Relaxed structures: amorphous SiO2/HfO2 with an oxide layer of 50% Ce and 50% La

Each slab has the added oxide between SiO2 below and HfO2 above. Learned potentials melted, quenched and relaxed it. DFT then relaxed only its middle, for up to 12 steps.

A slab (Ce4Hf24La4O110Si24), relaxed in r2SCAN:
166
Lattice="10.5 0 0 0 10.5 0 0 0 29" pbc="T T F"
O 7.251 0.693 5.015
O 0.292 7.362 5.045
O 4.544 0.043 5.098
O 9.718 9.804 5.13
O 3.735 7.748 5.24
O 1.915 9.595 5.17
O 5.562 2.706 5.488
O 0.119 4.393 5.463
Si 0.486 8.895 5.615
Si 3.477 9.357 5.62
Si 8.717 0.44 5.747
Si 5.759 1.071 5.652
O 9.642 1.796 5.745
O 4.323 5.068 5.745
Si 0.344 5.976 5.942
Si 3.5 6.407 6.202
Si 5.507 4.121 6.36
O 1.92 6.02 6.42
Si 10.071 3.192 6.457
O 6.832 5.11 6.492
O 9.479 6.137 6.872
O 5.866 0.78 7.248
O 8.721 3.647 7.222
O 0.529 8.757 7.249
O 3.595 9.379 7.249
O 8.28 10.356 7.218
Si 8.234 5.179 7.359
O 4.152 6.838 7.629
O 6.113 8.684 7.634
O 0.654 3.058 7.673
O 5.189 3.599 7.868
Si 6.819 10.139 7.901
Si 4.563 8.34 8.053
O 0.574 0.648 8.245
Si 0.458 9.596 8.621
O 8.038 5.793 8.771
Si 0.66 2.083 8.964
Si 4.877 4.254 9.338
O 3.337 4.774 9.313
O 9.608 9.027 9.384
O 6.816 10.392 9.514
O 4.246 8.546 9.625
O 1.693 9.29 9.619
O 2.058 2.454 9.707
O 0.667 4.612 9.895
O 9.946 2.203 10.041
O 5.866 5.431 9.994
Si 2.181 4.014 10.142
Si 7.4 5.899 10.203
O 4.956 3.067 10.408
Si 2.95 8.955 10.581
O 10.25 6.781 10.664
O 7.715 7.431 10.651
Si 9.244 8.101 10.664
Si 10.096 5.2 10.942
Si 7.008 0.136 11.11
O 8.462 4.93 11.062
O 8.604 0.381 11.356
Si 9.748 1.541 11.541
O 2.602 7.678 11.542
O 6.442 1.528 11.731
O 2.509 4.2 11.704
O 3.469 10.036 11.664
Si 5.44 2.761 11.924
O 0.598 0.983 12.148
O 9.678 8.717 12.06
O 6.54 9.514 12.162
O 0.114 4.801 12.445
O 9.032 2.554 12.602
O 6.12 4.076 12.659
O 4.25 2.434 12.938
Ce 0.8 7.623 12.994
La 4.659 8.359 13.048
Si 1.631 4.486 13.056
La 2.448 0.938 13.561
O 2.178 5.861 13.689
Ce 8.23 4.228 13.762
O 9.122 6.321 13.988
O 1.775 9.008 14.011
O 1.921 3.326 14.095
La 8.113 0.315 14.171
Ce 4.351 4.367 14.351
O 4.537 9.906 14.552
O 9.416 8.86 14.678
O 7.719 2.537 14.905
O 4.695 6.409 14.988
Si 8.814 7.426 15.151
O 6.653 4.759 15.335
O 10.038 1.073 15.412
O 7.248 7.559 15.453
O 4.736 2.825 15.661
O 2.425 0.449 16.03
O 6.884 0.512 16.194
La 0.669 9.418 16.253
O 9.823 7.068 16.409
Hf 4.046 9.916 16.434
Hf 6.515 2.968 16.453
O 9.417 4.044 16.517
Hf 5.93 6.524 16.634
O 2.829 8.339 16.787
Hf 9.849 2.068 17.05
O 5.627 8.76 17.399
O 5.823 4.571 17.633
Hf 9.555 5.57 17.78
O 10.206 0.212 17.894
O 4.784 0.836 17.911
O 7.708 6.403 17.942
O 7.882 2.053 17.957
O 4.295 6.482 18.017
Hf 6.72 10.332 18.046
O 1.121 5.691 18.068
O 1.003 2.316 18.318
Hf 2.426 7.209 18.435
O 8.048 9.152 18.882
O 1.464 8.904 19.003
O 3.5 3.481 19.194
O 9.474 3.918 19.23
Hf 4.837 5.054 19.408
Hf 0.849 0.255 19.509
Hf 4.545 1.792 19.622
Ce 1.373 3.958 19.56
Hf 7.881 7.408 19.681
Hf 8.013 2.692 19.889
O 6.064 3.351 19.886
O 9.585 6.499 19.917
O 6.386 0.884 20.023
O 2.7 1.014 20.106
O 2.843 5.963 20.077
O 9.642 1.251 20.204
O 6.204 6.357 20.178
O 0.978 4.757 21.754
O 4.477 4.755 21.752
O 7.974 4.757 21.755
O 0.979 10.007 21.752
O 4.476 10.004 21.753
O 7.974 10.007 21.75
O 0.978 2.034 21.947
O 4.476 2.031 21.948
O 7.976 2.033 21.947
O 0.976 7.282 21.946
O 4.476 7.279 21.947
O 7.976 7.282 21.947
Hf 2.726 0.916 22.238
Hf 6.226 0.916 22.238
Hf 9.726 0.919 22.234
Hf 2.725 6.166 22.236
Hf 6.225 6.166 22.238
Hf 9.725 6.167 22.238
Hf 0.978 3.502 23.338
Hf 4.477 3.501 23.336
Hf 7.976 3.502 23.338
Hf 4.477 8.75 23.337
Hf 0.977 8.752 23.334
Hf 7.976 8.752 23.334
O 2.727 4.793 23.709
O 6.224 4.793 23.71
O 9.726 4.795 23.711
O 2.726 10.043 23.71
O 6.227 10.043 23.709
O 9.725 10.045 23.704
O 2.726 2.352 23.765
O 6.227 2.352 23.764
O 9.726 2.354 23.762
O 2.725 7.602 23.761
O 6.226 7.602 23.763
O 9.726 7.605 23.762

A slab (Ce4Hf24La4O110Si24), relaxed in r2SCAN:
166
Lattice="10.5 0 0 0 10.5 0 0 0 30" pbc="T T F"
O 6.674 5.241 5.437
O 9.338 4.465 5.577
O 5.724 2.921 5.681
O 8.583 6.984 5.666
O 5.652 0.36 5.81
O 3.814 4.537 5.892
O 0.122 8.522 5.908
O 7.84 9.416 5.905
O 0.932 2.723 5.953
Si 5.435 4.437 6.136
Si 8.158 5.497 6.066
O 5.369 8.294 6.057
O 1.144 0.239 6.151
O 3.397 1.702 6.244
O 3.029 6.829 6.273
Si 9.041 8.372 6.322
Si 5.002 1.686 6.427
Si 0.051 3.935 6.531
Si 6.322 9.556 6.471
Si 1.845 1.586 6.654
O 1.177 5.092 6.753
O 2.973 9.179 6.798
Si 1.333 9.261 6.755
Si 2.759 5.348 6.854
Si 4.019 7.942 6.889
O 5.596 4.886 7.698
O 8.157 5.403 7.694
O 9.838 3.473 7.926
O 8.956 8.503 7.944
O 5.412 1.902 7.972
O 6.14 9.698 8.088
O 1.737 1.59 8.273
O 4.577 7.365 8.325
O 0.969 8.95 8.312
O 3.217 5.222 8.437
Si 8.679 4.283 8.744
Si 4.744 5.787 8.751
O 9.903 0.354 9.006
Si 9.995 9.21 8.957
O 7.448 3.324 9.202
Si 6.174 2.333 9.337
Si 0.685 1.296 9.518
Si 6.21 9.88 9.7
O 6.618 0.918 10.016
O 0.192 2.671 10.166
O 9.274 4.835 10.16
O 5.396 5.827 10.192
O 5.098 3.102 10.255
O 9.957 8.495 10.411
O 4.774 9.524 10.382
O 7.276 8.915 10.488
O 1.374 0.531 10.774
Si 9.841 3.602 11.16
O 3.163 2.174 11.7
Si 4.766 6.069 11.654
O 3.786 7.386 11.71
Si 4.482 3.094 11.758
Ce 8.578 7.944 11.809
Si 4.195 9.002 11.8
O 8.675 2.849 11.915
Si 2.241 0.895 12.118
O 4.071 4.689 12.103
O 0.392 4.274 12.198
O 3.055 9.98 12.322
O 6.093 6.499 12.534
O 5.49 2.573 12.856
O 5.354 8.997 12.962
O 10.318 6.601 13.129
O 9.705 9.034 13.425
O 1.565 1.313 13.515
Si 0.142 5.013 13.609
Si 5.93 7.672 13.705
La 7.498 2.485 13.798
O 7.475 7.957 14.06
Si 0.032 7.837 14.218
O 9.314 4.469 14.368
O 1.478 4.976 14.517
O 1.547 8.119 14.593
O 5.095 7.117 14.927
O 7.311 0.427 15.01
La 2.172 2.631 15.277
O 6.597 4.083 15.284
Hf 8.504 9.428 15.391
Ce 2.984 6.7 15.51
O 9.611 7.486 15.499
Ce 8.007 5.72 15.847
O 4.311 2.177 15.969
O 10.203 10.029 16.185
O 3.342 9.096 16.436
O 3.562 4.871 16.521
La 5.324 0.138 16.731
Hf 5.364 3.736 16.841
O 7.399 8.928 16.973
O 1.842 1.175 17.152
O 1.804 6.858 17.247
Ce 1.481 9.416 17.167
O 9.062 5.27 17.406
O 6.451 2.166 17.64
O 6.478 5.359 17.565
O 1.565 3.719 18.404
Hf 2.613 5.511 18.545
O 3.901 0.437 18.695
O 4.145 3.596 18.718
O 4.066 6.841 18.721
O 9.02 0.269 18.845
Hf 2.597 2.023 18.824
O 9.162 7.35 18.821
Hf 7.926 8.962 18.921
Hf 7.802 5.662 19.111
O 8.286 3.642 19.219
Hf 7.623 1.782 19.267
O 6.442 10.34 19.269
O 6.708 7.549 19.614
O 0.798 9.065 19.681
O 1.161 5.957 19.903
O 1.091 1.561 20.026
La 10.427 3.768 20.182
Hf 4.856 0.27 20.435
O 6.23 5.227 20.405
Hf 4.95 7.034 20.411
Hf 10.363 7.347 20.423
Hf 10.261 0.161 20.475
Hf 4.994 3.715 20.549
O 6.158 2.029 20.587
O 3.623 1.965 20.88
O 3.682 5.346 20.919
O 9.056 5.689 20.872
O 4.138 8.918 20.906
O 8.953 8.997 20.937
O 8.988 1.779 20.951
O 4.926 0.187 22.589
O 10.177 0.195 22.594
O 4.92 3.69 22.584
O 10.171 3.704 22.591
O 4.927 7.185 22.592
O 10.179 7.209 22.601
O 2.396 0.193 22.786
O 7.646 0.194 22.79
O 2.39 3.693 22.777
O 7.643 3.699 22.784
O 2.397 7.196 22.789
O 7.649 7.198 22.796
Hf 3.507 1.944 23.066
Hf 8.756 1.948 23.071
Hf 3.51 5.442 23.068
Hf 8.761 5.448 23.08
Hf 3.512 8.944 23.073
Hf 8.765 8.948 23.085
Hf 0.923 0.197 24.179
Hf 6.172 0.191 24.177
Hf 0.923 3.697 24.174
Hf 6.168 3.692 24.172
Hf 0.928 7.198 24.184
Hf 6.174 7.191 24.181
O 4.871 1.943 24.543
O 10.122 1.956 24.545
O 4.875 5.436 24.546
O 2.066 1.947 24.596
O 7.313 1.945 24.596
O 2.072 5.443 24.595
O 7.318 5.441 24.605
O 10.13 5.452 24.554
O 2.072 8.948 24.601
O 4.877 8.94 24.55
O 7.318 8.945 24.607
O 10.128 8.956 24.565

A slab (Ce4Hf24La4O110Si24), relaxed in r2SCAN:
166
Lattice="10.5 0 0 0 10.5 0 0 0 29" pbc="T T F"
O 9.456 5.36 5.015
O 6.75 5.894 5.037
O 4.896 7.964 5.011
O 4.37 0.25 5.312
O 0.571 7.324 5.312
O 1.628 4.806 5.398
O 2.514 9.02 5.413
O 4.18 5.397 5.469
Si 5.356 6.507 5.63
Si 4.083 9.208 5.736
O 6.089 2.103 5.778
O 3.513 2.834 5.756
Si 8.049 5.33 5.842
Si 0.357 5.767 5.751
O 0.042 10.028 5.766
Si 1.043 8.726 5.972
Si 4.574 1.642 6.13
Si 3.06 4.377 6.07
O 7.927 3.803 6.35
O 8.487 1.21 6.547
Si 7.349 2.369 6.759
Si 9.803 0.37 6.97
O 8.207 6.273 7.162
O 5.62 6.753 7.213
O 4.476 9.098 7.316
O 0.142 5.611 7.371
O 1.114 8.47 7.564
O 4.504 1.344 7.734
O 0.369 1.413 7.674
O 2.906 4.525 7.693
O 9.441 9.755 8.098
Si 4.758 7.742 8.15
O 6.78 2.412 8.295
Si 9.351 6.058 8.276
O 3.315 7.041 8.317
Si 0.017 8.71 8.722
Si 5.601 1.529 8.969
Si 2.948 5.543 8.974
O 9.697 7.381 9.114
Si 0.029 1.878 9.195
O 8.753 5.135 9.473
O 6.538 0.368 9.648
O 9.046 1.379 9.579
O 0.132 3.453 9.619
O 5.467 7.939 9.569
O 3.78 4.569 9.986
O 1.755 6.023 9.982
O 0.914 9.185 9.961
O 1.198 1.213 10.055
O 4.775 2.139 10.209
Si 8.023 0.347 10.383
Si 9.665 4.349 10.568
O 8.575 9.379 10.566
O 3.372 8.669 10.949
Si 3.983 3.318 11.01
Si 4.89 8.07 11.129
Si 1.832 9.02 11.262
O 10.398 5.429 11.542
Si 1.459 1.446 11.622
O 8.706 3.528 11.557
Si 1.376 6.147 11.57
La 7.851 7.536 11.595
O 2.667 2.521 11.668
O 5.136 6.649 11.797
O 5.858 9.119 11.834
O 8.063 1.017 11.885
O 1.155 7.744 12.029
O 1.886 10.431 12.123
O 4.766 3.833 12.277
O 0.103 1.899 12.396
Si 8.978 2.206 12.481
O 2.331 5.652 12.74
La 4.68 0.245 13.226
O 8.671 7.356 13.514
O 6.055 1.869 13.663
Ce 4.631 5.436 13.679
O 8.575 2.485 14.009
O 3.66 8.645 14.041
Si 7 2.68 14.631
O 5.893 6.828 14.563
O 3.084 1.24 14.733
O 6.622 4.261 14.657
Ce 1.731 7.406 14.66
O 0.51 9.191 14.808
O 6.015 9.861 15.008
La 8.187 6.04 15.261
O 3.352 6.191 15.393
Hf 5.027 8.317 15.588
Ce 1.786 0.128 15.705
La 8.304 10.071 15.681
O 10.471 6.708 16.042
O 7.102 1.944 16.083
O 10.31 0.98 16.4
O 7.383 7.89 16.446
O 2.91 8.569 16.429
O 5.229 8.441 17.766
O 8.074 0.216 17.862
O 5.05 3.174 17.938
O 8.503 5.665 17.897
O 1.943 0.491 18.011
O 5.056 0.664 18.024
O 1.668 2.959 17.994
O 1.585 5.649 18.01
Hf 10.335 6.785 18.048
Hf 6.789 1.944 18.126
O 8.724 2.846 18.086
O 5.309 5.916 18.051
Ce 3.287 7.079 18.08
Hf 10.471 1.825 18.213
Hf 6.941 7.201 18.359
Hf 3.467 1.987 18.457
O 1.13 8.25 18.567
O 8.944 8.158 18.669
Hf 8.639 4.375 19.546
Hf 5.178 4.547 19.532
Hf 5.125 9.785 19.483
Hf 1.611 4.407 19.589
Hf 1.783 9.779 19.593
Hf 8.42 9.815 19.597
O 6.859 3.348 19.679
O 3.449 8.652 19.698
O 10.335 0.355 19.78
O 10.423 3.262 19.84
O 6.755 8.611 19.817
O 3.406 3.355 19.89
O 6.83 0.677 20.01
O 3.378 5.847 19.994
O 10.335 5.819 19.958
O 6.949 5.859 20.04
O 3.418 0.67 20.06
O 1.621 4.721 21.679
O 5.128 4.721 21.681
O 8.622 4.718 21.683
O 1.621 9.97 21.679
O 5.131 9.97 21.68
O 8.622 9.969 21.683
O 1.62 1.994 21.871
O 5.123 1.995 21.873
O 8.62 1.993 21.879
O 1.623 7.245 21.871
O 5.125 7.245 21.875
O 8.623 7.244 21.877
Hf 3.373 0.881 22.163
Hf 6.872 0.878 22.168
Hf 10.37 0.879 22.165
Hf 3.374 6.131 22.163
Hf 6.874 6.128 22.166
Hf 10.372 6.13 22.164
Hf 1.622 3.465 23.261
Hf 5.123 3.465 23.263
Hf 8.622 3.464 23.266
Hf 1.625 8.715 23.261
Hf 5.126 8.715 23.263
Hf 8.625 8.714 23.266
O 3.372 4.757 23.633
O 6.872 4.755 23.64
O 10.371 4.757 23.637
O 3.374 10.007 23.631
O 6.873 10.005 23.642
O 10.373 10.007 23.638
O 3.371 2.317 23.687
O 6.87 2.314 23.693
O 10.373 2.316 23.69
O 3.374 7.567 23.688
O 6.874 7.564 23.692
O 10.376 7.566 23.689

A slab (Ce4Hf24La4O110Si24), relaxed in r2SCAN:
166
Lattice="10.5 0 0 0 10.5 0 0 0 29" pbc="T T F"
O 3.771 7.743 5.03
O 9.585 5.311 5.133
O 9.933 0.17 5.308
O 9.465 2.635 5.256
O 1.26 6.575 5.307
O 5.697 9.625 5.31
O 1.648 9.165 5.407
O 7.476 1.032 5.67
Si 2.315 7.725 5.726
O 9.752 8.157 5.686
O 6.062 6.858 5.801
Si 5.131 8.196 5.816
Si 10.224 6.617 5.871
Si 9.016 1.282 6.024
O 4.958 1.707 6.007
Si 0.182 9.459 6.024
Si 6.038 0.501 6.133
Si 9.757 3.975 6.061
O 5.662 4.224 6.375
O 0.708 3.971 6.778
Si 4.71 3.021 6.945
O 3.136 3.356 6.973
Si 5.891 5.716 6.975
O 8.655 4.036 7.25
O 2.402 7.455 7.336
O 9.818 6.382 7.443
O 4.741 8.423 7.387
O 9.345 1.273 7.645
O 0.458 9.829 7.599
O 6.136 0.165 7.693
Si 1.774 3.389 7.843
O 4.539 5.926 7.866
O 7.151 5.95 7.964
Si 8.667 5.42 8.084
Si 3.788 7.325 8.143
O 1.317 1.88 8.274
Si 0.189 0.711 8.433
O 5.104 2.772 8.489
Si 5.638 1.216 8.898
O 2.214 4 9.305
O 4.371 0.453 9.591
O 8.984 5.342 9.659
O 3.401 7.676 9.662
O 0.072 0.325 9.998
O 6.788 1.309 9.995
O 9.1 2.847 10.314
O 0.766 8.261 10.457
O 8.637 9.193 10.742
Si 2.747 3.48 10.789
Si 8.533 4.277 10.818
Si 2.374 8.221 10.784
Si 10.193 9.438 10.84
Si 3.66 0.559 11.045
O 2.605 1.824 10.983
O 6.905 4.439 10.998
O 4.309 3.767 11.113
O 2.754 9.722 11.214
Ce 7.091 0.068 11.674
O 1.652 3.999 11.838
Si 5.537 4.56 11.846
La 10.434 2.202 11.879
O 4.969 6.073 12.012
O 2.522 7.169 12.017
O 9.361 4.503 12.205
O 4.732 0.577 12.251
O 0.066 9.991 12.368
O 8.337 1.407 12.743
Si 3.84 6.742 12.984
La 0.638 5.742 13.158
O 9.502 7.733 13.345
O 5.859 3.998 13.359
O 6.801 9.582 13.544
O 4.405 8.056 13.642
Si 10.254 9.114 13.734
O 3.124 5.684 13.973
O 7.04 6.282 14.2
O 1.192 8.781 14.408
Si 6.501 4.817 14.644
Hf 7.759 8.072 14.605
La 4.547 10.011 14.604
O 9.223 9.816 14.749
La 8.017 1.458 15.05
O 1.746 3.594 15.12
O 10.25 5.508 15.178
O 7.659 3.925 15.354
O 1.877 0.48 15.581
O 5.323 5.101 15.74
Hf 3.267 4.768 15.87
Si 1.567 9.398 15.897
O 6.117 0.728 15.951
O 6.324 8.647 16.04
O 9.88 2.281 16.305
O 8.551 7.317 16.341
O 2.992 8.769 16.319
Hf 1.544 2.241 16.542
Ce 9.429 4.75 16.735
O 2.321 6.128 16.805
O 0.407 8.972 16.933
O 3.29 3.059 17.125
Ce 6.328 6.889 17.509
Hf 6.113 10.12 17.663
O 4.341 0.507 17.822
O 8.173 0.412 17.95
Hf 3.067 7.589 18.028
Hf 9.6 7.911 17.975
O 4.442 5.921 18.106
O 0.907 0.96 18.192
O 0.525 3.608 18.16
O 4.933 8.412 18.185
Hf 9.529 1.841 18.312
O 8.056 5.861 18.352
O 0.23 6.357 18.374
O 8.3 3.339 18.52
O 7.526 8.567 18.627
Ce 4.161 2.038 19.131
O 2.167 8.877 19.178
O 5.748 3.668 19.577
Hf 1.009 4.953 19.632
O 2.857 3.827 19.739
O 9.871 9.036 19.66
O 6.294 0.452 19.797
Hf 1.092 10.289 19.802
Hf 7.699 4.635 19.927
Hf 4.383 5.155 19.916
Hf 8.056 9.997 19.977
O 2.618 6.345 20.088
O 9.56 1.024 20.224
O 6.215 6.142 20.249
O 2.607 1.037 20.297
O 9.65 5.025 20.412
O 0.896 2.777 21.843
O 4.401 2.776 21.837
O 7.9 2.777 21.84
O 0.901 8.028 21.853
O 4.403 8.029 21.853
O 7.904 8.031 21.854
O 4.4 0.249 22.039
O 7.9 0.25 22.047
O 0.9 0.25 22.04
O 0.902 5.502 22.041
O 4.402 5.502 22.036
O 7.901 5.504 22.041
Hf 2.65 1.366 22.323
Hf 6.15 1.365 22.325
Hf 9.649 1.368 22.329
Hf 2.652 6.619 22.334
Hf 6.151 6.62 22.333
Hf 9.652 6.62 22.335
Hf 0.9 4.03 23.427
Hf 4.4 4.029 23.421
Hf 7.899 4.029 23.425
Hf 0.9 9.284 23.436
Hf 4.4 9.283 23.436
Hf 7.901 9.282 23.439
O 2.651 2.737 23.792
O 6.149 2.735 23.794
O 9.647 2.737 23.8
O 2.65 7.99 23.807
O 6.152 7.987 23.809
O 9.653 7.989 23.81
O 2.652 5.178 23.854
O 6.148 5.176 23.854
O 9.65 5.178 23.855
O 2.65 10.433 23.857
O 6.147 10.431 23.861
O 9.651 10.432 23.861

A slab (Ce4Hf24La4O110Si24), relaxed in r2SCAN:
166
Lattice="10.5 0 0 0 10.5 0 0 0 30" pbc="T T F"
O 0.125 0.099 5.464
O 0.422 7.996 5.521
O 2.744 9.601 5.671
O 8.546 9.056 5.768
O 8.246 1.367 5.888
Si 1.164 9.407 5.93
O 8.871 6.288 6.031
O 7.656 3.997 6.073
Si 9.131 0.048 6.171
Si 9.46 7.758 6.251
O 4.395 0.877 6.621
O 6.388 6.367 6.608
O 4.925 8.612 6.686
Si 7.702 5.45 6.807
Si 7.792 2.586 6.878
Si 3.871 9.848 6.856
O 3.899 6.18 7.328
O 3.931 3.467 7.432
Si 5.206 7.167 7.369
O 6.352 2.299 7.532
O 1.158 9.436 7.541
Si 4.771 2.083 7.664
O 9.299 10.493 7.8
O 9.624 7.905 7.887
O 8.867 2.793 8.089
Si 3.706 4.853 8.264
Si 10.282 9.322 8.348
O 7.91 5.144 8.413
O 3.472 9.816 8.444
O 5.641 7.363 8.934
O 2.251 5.004 8.963
O 4.45 1.598 9.177
Si 8.786 3.986 9.2
O 10.308 4.386 9.544
O 4.855 4.914 9.453
Si 3.524 0.334 9.679
O 0.118 9.534 9.895
O 2.042 0.839 10.073
Si 5.333 6.342 10.123
Si 1.172 5.018 10.191
O 8.085 3.42 10.539
O 0.976 6.552 10.727
O 4.285 10.032 10.828
Si 0.912 0.016 10.96
O 6.526 5.95 11.134
O 4.188 6.925 11.086
O 9.056 6.15 11.238
O 10.26 1.032 11.539
O 1.335 4.12 11.546
Si 10.362 6.887 11.884
La 5.96 3.251 11.993
Ce 9.782 3.031 12.116
O 6.572 9.635 12.07
Si 7.752 6.077 12.195
O 10.034 8.442 12.174
O 1.7 9.844 12.166
Si 5.065 10.259 12.211
O 5.142 1.309 12.557
O 4.187 4.679 12.579
Si 4.099 6.286 12.579
O 7.809 4.655 12.977
Ce 8.384 9.521 13.131
O 2.688 6.668 13.216
O 8.141 1.865 13.319
O 7.884 7.231 13.305
O 0.166 6.312 13.388
O 4.288 9.37 13.374
O 5.249 6.911 13.565
O 2.418 2.466 13.834
O 10.41 3.794 13.949
Ce 1.997 4.584 13.934
La 1.508 8.637 14.006
Si 4.947 8.273 14.378
O 6.245 3.168 14.631
O 9.705 9.598 14.731
Si 7.574 2.193 14.805
O 6.343 8.907 14.935
La 8.887 5.471 15.065
Si 2.598 1.707 15.255
O 2.371 0.097 15.374
O 6.991 0.798 15.362
O 4.176 4.552 15.543
O 3.874 8.016 15.564
O 4.132 1.944 15.738
O 8.629 2.915 15.792
Si 5.083 3.242 15.828
O 1.996 6.042 15.868
Si 6.369 10.036 16.134
O 1.548 2.49 16.226
O 9.642 7.139 16.52
O 1.255 8.527 16.74
O 10.382 4.767 16.818
Hf 3.865 6.14 16.817
Ce 9.712 9.323 16.995
O 5.029 10.083 16.991
Hf 10.305 2.778 17.051
O 5.827 6.321 17.124
Hf 3.029 9.574 17.092
O 5.907 3.201 17.192
O 7.459 9.569 17.198
Hf 0.771 6.417 17.433
O 9.823 0.899 17.539
O 3.248 7.803 18.212
O 2.993 5.051 18.271
O 2.588 0.468 18.364
O 7.95 4.521 18.595
O 8.03 7.811 18.723
Hf 6.725 6.197 18.863
O 7.235 1.009 18.998
Hf 6.537 2.898 19.063
O 10.309 3.094 19.082
O 10.288 9.24 19.231
Hf 6.657 9.543 19.155
O 10.422 6.214 19.424
O 4.732 2.429 19.702
O 5.546 4.789 19.741
O 5.65 7.681 19.733
O 4.87 10.011 19.893
La 9.546 0.95 19.961
Hf 3.419 0.928 20.104
Hf 3.617 4.362 20.071
Hf 9.258 4.497 20.123
Hf 9.319 7.828 20.222
Hf 3.741 8.066 20.201
O 2.457 2.724 20.688
O 8.007 2.904 20.665
O 8.052 6.146 20.71
O 2.923 6.231 20.696
O 7.977 9.533 20.689
O 2.513 9.622 20.749
O 3.895 0.943 22.333
O 9.148 0.944 22.345
O 3.896 4.45 22.338
O 9.147 4.447 22.346
O 3.895 7.943 22.335
O 9.148 7.941 22.345
O 1.369 0.943 22.531
O 6.62 0.944 22.535
O 1.366 4.447 22.525
O 6.621 4.445 22.535
O 1.365 7.94 22.531
O 6.619 7.944 22.537
Hf 2.485 2.696 22.813
Hf 7.738 2.694 22.825
Hf 2.486 6.194 22.817
Hf 7.737 6.196 22.829
Hf 2.483 9.692 22.815
Hf 7.735 9.694 22.827
Hf 5.146 0.943 23.919
Hf 10.403 0.942 23.926
Hf 5.149 4.444 23.922
Hf 10.403 4.443 23.926
Hf 5.145 7.944 23.923
Hf 10.401 7.941 23.929
O 1.05 2.696 24.342
O 3.853 2.695 24.287
O 6.294 2.694 24.346
O 9.107 2.694 24.299
O 1.05 6.189 24.349
O 3.851 6.203 24.296
O 9.105 6.2 24.305
O 1.051 9.691 24.348
O 3.852 9.695 24.288
O 9.108 9.695 24.298
O 6.293 6.192 24.351
O 6.294 9.694 24.351
